Relaxed structures from a DFT study of the aqueous cleavage of the Si-O bond of Si(OH)3-OAl(OH)3⁻ (a cluster model of a silicate of Al) by water; 3 further explicit waters

They can include metastable forms and fragments. Learned potentials proposed many of the starting structures.

The reactants' complex (1 Al, 14 H, 11 O and 1 Si atoms, charge -1, singlet), relaxed in B3LYP-D4 in a continuum of water:
27
pbc="F F F"
O 1.146 -1.644 1.809
Al 0.31 -1.963 0.277
O -1.385 -1.405 0.32
O 0.421 -3.684 -0.057
O 1.148 -0.974 -0.897
Si 1.264 0.417 -1.681
O 2.679 0.54 -2.521
O 0.15 0.593 -2.869
O 1.12 1.68 -0.625
O -1.574 2.563 -0.233
O -1.556 0.838 1.942
O -2.268 0.244 -1.681
O 1.272 0.998 1.995
H 0.796 -2.061 2.608
H -2.046 -2.05 0.608
H -0.074 -4.025 -0.813
H 3.502 0.526 -2.011
H -0.783 0.446 -2.561
H 1.241 1.468 0.337
H -1.664 2.043 0.601
H -0.634 2.415 -0.472
H -0.61 0.996 2.142
H -1.539 0.016 1.392
H -2.202 1.113 -1.225
H -2.005 -0.406 -0.979
H 1.973 1.319 2.581
H 1.318 -0.003 2.01

The products' complex (1 Al, 14 H, 11 O and 1 Si atoms, charge -1, singlet), relaxed in B3LYP-D4 in a continuum of water:
27
pbc="F F F"
O -1.425 -1.861 0.728
Al -1.627 -0.863 -0.729
O -1.765 0.857 -0.277
O -3.07 -1.238 -1.656
O -0.091 -1.145 -1.554
Si 1.979 -0.655 1.359
O 0.574 -0.934 2.158
O 2.004 -1.498 -0.037
O 3.257 -1.095 2.292
O 0.539 2.16 -0.591
O 1.015 1.001 -3.04
O 2.23 0.946 1.15
O -1.215 1.287 2.418
H -2.2 -1.964 1.297
H -2.531 1.344 -0.611
H -3.158 -2.132 -2.013
H -0.187 -1.35 1.643
H 1.2 -1.401 -0.643
H 3.284 -2.007 2.617
H -0.528 0.598 2.513
H -0.36 1.74 -0.462
H 0.428 1.393 -3.705
H 0.219 -0.458 -2.179
H 1.619 1.426 0.533
H 0.414 3.112 -0.456
H 0.885 1.55 -2.23
H -1.488 1.184 1.477

An intermediate (1 Al, 14 H, 11 O and 1 Si atoms, charge -1, singlet), relaxed in B3LYP-D4 in a continuum of water:
27
pbc="F F F"
O -1.21 -2.057 0.039
Al -1.574 -0.377 0.403
O -2.817 0.368 -0.592
O -1.881 -0.247 2.133
O -0.118 0.589 -0.043
Si 0.523 1.536 -1.549
O 1.306 0.096 -1.981
O 1.2 2.463 -2.866
O -1.04 1.77 -2.071
O 1.28 2.526 -0.417
O 0.235 -0.967 3.629
O 1.47 -2.241 -0.528
O 1.899 -0.359 1.507
H -1.68 -2.748 0.524
H -3.447 -0.197 -1.059
H -2.257 0.58 2.465
H 1.875 0.21 -2.757
H 0.735 2.343 -3.705
H -1.762 1.3 -1.589
H 1.481 -1.447 -1.113
H 1.792 3.228 -0.844
H -0.589 -0.729 3.121
H 0.152 -1.913 3.819
H 1.89 -1.142 0.911
H 0.512 -2.313 -0.294
H 1.382 -0.635 2.301
H 0.646 0.363 0.554

An intermediate (1 Al, 14 H, 11 O and 1 Si atoms, charge -1, singlet), relaxed in B3LYP-D4 in a continuum of water:
27
pbc="F F F"
O -0.199 -0.65 -1.993
Al 1.44 -0.14 -1.277
O 2.261 -1.692 -1.166
O 2.228 0.895 -2.445
O 1.083 0.627 0.219
Si -0.048 0.893 1.377
O 0.557 -0.466 2.351
O 0.267 1.944 2.673
O -0.728 2.284 0.39
O -1.374 -2.172 -0.214
O -1.567 1.562 -2.006
O 1.005 -2.79 1.043
O -1.58 0.115 1.312
H -0.808 0.158 -2.081
H 3.223 -1.688 -1.078
H 2.047 1.843 -2.389
H 0.052 -0.602 3.165
H 0.059 2.867 2.471
H -1.443 2.771 0.826
H -1.563 -1.405 0.381
H -0.572 -2.572 0.206
H 1.542 -2.489 0.272
H -1.284 1.877 -1.089
H 0.864 -1.955 1.568
H -0.694 -1.303 -1.392
H -2.239 0.636 0.833
H -2.529 1.451 -1.958
